Relaxed structures from a DFT study of Ti(N(CH3)2)2Cl2 adsorbed on Al-terminated Al3Ti(110)

They can include metastable forms and reference structures, such as a clean host or a free molecule. Learned potentials proposed many of the starting structures, and made any amorphous part.

A slab (Al66C4Cl2H12N2Ti19), relaxed in rev-vdW-DF2 with the first 48 atoms held:
105
Lattice="10.842 0 0 -2.7105 12.9145 0 0 0 25" pbc="T T F"
Al 1.355 2.152 6
Al 4.066 2.152 6
Al 6.776 2.152 6
Al 9.487 2.152 6
Al -1.355 6.457 6
Al 1.355 6.457 6
Al 4.066 6.457 6
Al 6.776 6.457 6
Al -1.355 10.762 6
Al 1.355 10.762 6
Al 4.066 10.762 6
Al 6.776 10.762 6
Al 0 0 7.355
Ti 2.711 0 7.355
Al 5.421 0 7.355
Ti 8.132 0 7.355
Ti 0 4.305 7.355
Al 2.71 4.305 7.355
Ti 5.421 4.305 7.355
Al 8.132 4.305 7.355
Al 0 8.61 7.355
Ti 2.711 8.61 7.355
Al 5.421 8.61 7.355
Ti 8.131 8.61 7.355
Al 1.355 2.152 8.71
Al 4.066 2.152 8.71
Al 6.776 2.152 8.71
Al 9.487 2.152 8.71
Al -1.355 6.457 8.71
Al 1.355 6.457 8.71
Al 4.066 6.457 8.71
Al 6.776 6.457 8.71
Al -1.355 10.762 8.71
Al 1.355 10.762 8.71
Al 4.066 10.762 8.71
Al 6.776 10.762 8.71
Ti 0 0 10.066
Al 2.711 0 10.066
Ti 5.421 0 10.066
Al 8.132 0 10.066
Al 0 4.305 10.066
Ti 2.71 4.305 10.066
Al 5.421 4.305 10.066
Ti 8.132 4.305 10.066
Ti 0 8.61 10.066
Al 2.711 8.61 10.066
Ti 5.421 8.61 10.066
Al 8.131 8.61 10.066
Al 1.354 2.148 11.359
Al 4.067 2.156 11.436
Al 6.78 2.16 11.388
Al 9.489 2.151 11.368
Al 4.062 6.449 11.387
Al -1.354 6.462 11.359
Al 1.353 6.459 11.368
Al 6.775 6.454 11.436
Al -1.355 10.762 11.412
Al 1.357 10.772 11.412
Al 4.066 10.762 11.415
Al 6.774 10.753 11.412
Ti 2.701 0.019 12.785
Ti 8.132 0.017 12.78
Ti 0 4.305 12.752
Ti 5.421 4.306 12.842
Ti 2.71 8.593 12.78
Ti 8.141 8.591 12.784
Al 2.695 4.283 12.911
Al 8.146 4.327 12.911
Al 0.007 8.656 12.946
Al 8.124 12.869 12.946
Al 5.413 0.059 13.026
Al 5.429 8.552 13.025
Al 1.312 2.127 13.969
Al 9.517 2.142 13.993
Al -1.313 6.483 13.969
Al 1.324 6.469 13.993
Al 6.825 2.179 14.085
Al 4.016 6.433 14.084
Al 6.77 10.749 14.069
Al -1.355 10.762 14.073
Al 1.362 10.776 14.069
Al 4.066 10.763 14.065
Al 4.018 2.19 14.224
Al 6.824 6.422 14.223
Ti 5.42 4.308 15.664
N 4.049 2.568 16.162
H 2.22 3.684 16.189
H 8.619 4.935 16.198
N 6.79 6.05 16.161
H 5.405 0.921 16.417
Cl 7.139 2.839 16.429
Cl 3.702 5.777 16.429
H 5.433 7.699 16.405
H 2.089 2 16.778
C 2.735 2.899 16.756
C 8.102 5.721 16.76
H 8.748 6.62 16.781
H 3.731 0.608 16.923
C 4.529 1.371 16.899
C 6.308 7.25 16.892
H 7.106 8.014 16.914
H 2.853 3.25 17.797
H 7.981 5.374 17.802
H 4.798 1.626 17.939
H 6.035 7 17.931

A slab (Al66C4Cl2H12N2Ti19), relaxed in rev-vdW-DF2 with the first 48 atoms held:
105
Lattice="10.842 0 0 -2.7105 12.9145 0 0 0 25" pbc="T T F"
Al 1.355 2.152 6
Al 4.066 2.152 6
Al 6.776 2.152 6
Al 9.487 2.152 6
Al -1.355 6.457 6
Al 1.355 6.457 6
Al 4.066 6.457 6
Al 6.776 6.457 6
Al -1.355 10.762 6
Al 1.355 10.762 6
Al 4.066 10.762 6
Al 6.776 10.762 6
Al 0 0 7.355
Ti 2.711 0 7.355
Al 5.421 0 7.355
Ti 8.132 0 7.355
Ti 0 4.305 7.355
Al 2.71 4.305 7.355
Ti 5.421 4.305 7.355
Al 8.132 4.305 7.355
Al 0 8.61 7.355
Ti 2.711 8.61 7.355
Al 5.421 8.61 7.355
Ti 8.131 8.61 7.355
Al 1.355 2.152 8.71
Al 4.066 2.152 8.71
Al 6.776 2.152 8.71
Al 9.487 2.152 8.71
Al -1.355 6.457 8.71
Al 1.355 6.457 8.71
Al 4.066 6.457 8.71
Al 6.776 6.457 8.71
Al -1.355 10.762 8.71
Al 1.355 10.762 8.71
Al 4.066 10.762 8.71
Al 6.776 10.762 8.71
Ti 0 0 10.066
Al 2.711 0 10.066
Ti 5.421 0 10.066
Al 8.132 0 10.066
Al 0 4.305 10.066
Ti 2.71 4.305 10.066
Al 5.421 4.305 10.066
Ti 8.132 4.305 10.066
Ti 0 8.61 10.066
Al 2.711 8.61 10.066
Ti 5.421 8.61 10.066
Al 8.131 8.61 10.066
Al 4.065 2.149 11.34
Al 6.778 2.15 11.343
Al 1.358 2.164 11.43
Al 9.485 2.163 11.431
Al 1.355 6.45 11.414
Al 9.486 6.45 11.413
Al 4.069 6.462 11.372
Al 6.774 6.462 11.37
Al 1.351 10.749 11.412
Al -1.356 10.764 11.414
Al 4.067 10.758 11.412
Al 6.779 10.772 11.413
Ti 5.421 4.303 12.74
Ti 2.715 0.012 12.78
Ti 8.127 0.02 12.783
Ti 2.716 8.585 12.784
Ti 8.127 8.596 12.78
Ti 0 4.299 12.855
Al 2.726 4.311 12.897
Al 8.117 4.307 12.898
Al 5.423 8.642 12.947
Al 2.71 12.837 12.938
Al -0.001 8.548 13.027
Al 0 0.075 13.059
Al 4.114 2.112 13.929
Al 6.727 2.114 13.933
Al 4.098 6.47 13.998
Al 6.748 6.474 13.996
Al 1.348 10.741 14.072
Al 4.068 10.75 14.076
Al -1.355 10.758 14.062
Al 6.782 10.768 14.065
Al 1.433 2.197 14.203
Al 9.408 2.196 14.209
Al 1.391 6.421 14.158
Al 9.452 6.424 14.156
Ti 0.002 4.102 15.713
H 3.193 4.136 15.894
H 7.652 4.148 15.885
N 1.631 2.682 16.146
N 9.21 2.692 16.151
H 0.875 0.709 16.518
H 9.96 0.721 16.544
H 3.731 2.539 16.476
H 7.109 2.556 16.476
C 2.92 3.296 16.538
C 7.921 3.311 16.535
Cl 1.533 5.967 16.456
Cl 9.318 5.976 16.456
H 2.527 0.981 17.045
C 1.532 1.454 16.975
C 9.307 1.473 16.993
H 8.311 1.005 17.073
H 2.884 3.652 17.583
H 7.956 3.673 17.578
H 1.186 1.673 17.999
H 9.658 1.704 18.014
